Relaxed surfaces of TiAlSi (Cmcm)

Miller indices refer to the conventional cell with roughly a = 3.6 Å, b = 13.5 Å, c = 3.6 Å. A slab's termination, or an adsorbate's site, needn't be the most stable one. Unless it was free, the lattice is the bulk crystal's, which may come from another functional.

A (010) slab with H added as an adsorbate (Al8HSi8Ti8), relaxed in RPBE with the first 16 atoms held:
25
Lattice="3.6847 3.7639 0 -3.6847 3.7639 0 0 0 26.2307" pbc="T T F"
Si -2.764 3.764 6.192
Si 0.921 3.764 6.192
Ti -0.921 1.882 6.331
Ti -0.921 5.646 6.331
Al 0.921 1.882 8.494
Al -0.921 3.764 8.481
Al 2.764 3.764 8.481
Al 0.921 5.646 8.494
Ti -2.764 3.764 10.684
Ti 0.921 3.764 10.684
Si -0.921 1.882 10.958
Si -0.921 5.646 10.958
Si 0.921 1.882 12.772
Si 0.921 5.646 12.772
Ti -0.921 3.764 13.046
Ti 2.764 3.764 13.046
Al -0.921 1.894 15.216
Al -2.785 3.761 15.239
Al 0.943 3.761 15.239
Al -0.921 5.618 15.205
Ti 0.872 1.891 17.411
Si -0.921 3.848 17.419
Ti 0.97 5.654 17.411
Si 2.764 3.685 17.508
H -0.921 1.425 18.375

A (010) slab with H added as an adsorbate (Al8HSi8Ti8), relaxed in RPBE with the first 16 atoms held:
25
Lattice="3.6847 3.7639 0 -3.6847 3.7639 0 0 0 26.2307" pbc="T T F"
Si -2.764 3.764 6.192
Si 0.921 3.764 6.192
Ti -0.921 1.882 6.331
Ti -0.921 5.646 6.331
Al 0.921 1.882 8.494
Al -0.921 3.764 8.481
Al 2.764 3.764 8.481
Al 0.921 5.646 8.494
Ti -2.764 3.764 10.684
Ti 0.921 3.764 10.684
Si -0.921 1.882 10.958
Si -0.921 5.646 10.958
Si 0.921 1.882 12.772
Si 0.921 5.646 12.772
Ti -0.921 3.764 13.046
Ti 2.764 3.764 13.046
Al -0.925 1.882 15.212
Al -2.765 3.766 15.236
Al 0.92 3.762 15.236
Al -0.921 5.646 15.217
Ti 0.87 1.882 17.408
Ti 0.968 5.646 17.41
Si 2.761 3.692 17.46
Si -0.923 3.835 17.46
H -0.924 1.882 18.333

A (010) slab with H added as an adsorbate (Al8HSi8Ti8), relaxed in RPBE with the first 16 atoms held:
25
Lattice="3.6847 3.7639 0 -3.6847 3.7639 0 0 0 26.2307" pbc="T T F"
Si -2.764 3.764 6.192
Si 0.921 3.764 6.192
Ti -0.921 1.882 6.331
Ti -0.921 5.646 6.331
Al 0.921 1.882 8.494
Al -0.921 3.764 8.481
Al 2.764 3.764 8.481
Al 0.921 5.646 8.494
Ti -2.764 3.764 10.684
Ti 0.921 3.764 10.684
Si -0.921 1.882 10.958
Si -0.921 5.646 10.958
Si 0.921 1.882 12.772
Si 0.921 5.646 12.772
Ti -0.921 3.764 13.046
Ti 2.764 3.764 13.046
Al -0.908 1.866 15.205
Al -2.749 3.754 15.246
Al 0.931 3.764 15.22
Al -0.918 5.635 15.244
Ti 0.883 1.921 17.425
Si 2.741 3.797 17.449
Ti 0.933 5.64 17.363
Si -0.99 3.801 17.595
H -1.711 4.824 18.718

A (010) slab with H added as an adsorbate (Al8HSi8Ti8), relaxed in RPBE with the first 16 atoms held:
25
Lattice="3.6847 3.7639 0 -3.6847 3.7639 0 0 0 26.2307" pbc="T T F"
Si -2.764 3.764 6.192
Si 0.921 3.764 6.192
Ti -0.921 1.882 6.331
Ti -0.921 5.646 6.331
Al 0.921 1.882 8.494
Al -0.921 3.764 8.481
Al 2.764 3.764 8.481
Al 0.921 5.646 8.494
Ti -2.764 3.764 10.684
Ti 0.921 3.764 10.684
Si -0.921 1.882 10.958
Si -0.921 5.646 10.958
Si 0.921 1.882 12.772
Si 0.921 5.646 12.772
Ti -0.921 3.764 13.046
Ti 2.764 3.764 13.046
Al -0.923 1.882 15.249
Al -0.92 5.646 15.249
Al -2.764 3.758 15.261
Al 0.921 3.77 15.261
Ti 0.921 5.646 17.402
Ti 0.921 1.882 17.508
Si -0.921 3.764 17.566
Si 2.764 3.764 17.566
H 0.921 1.882 19.257
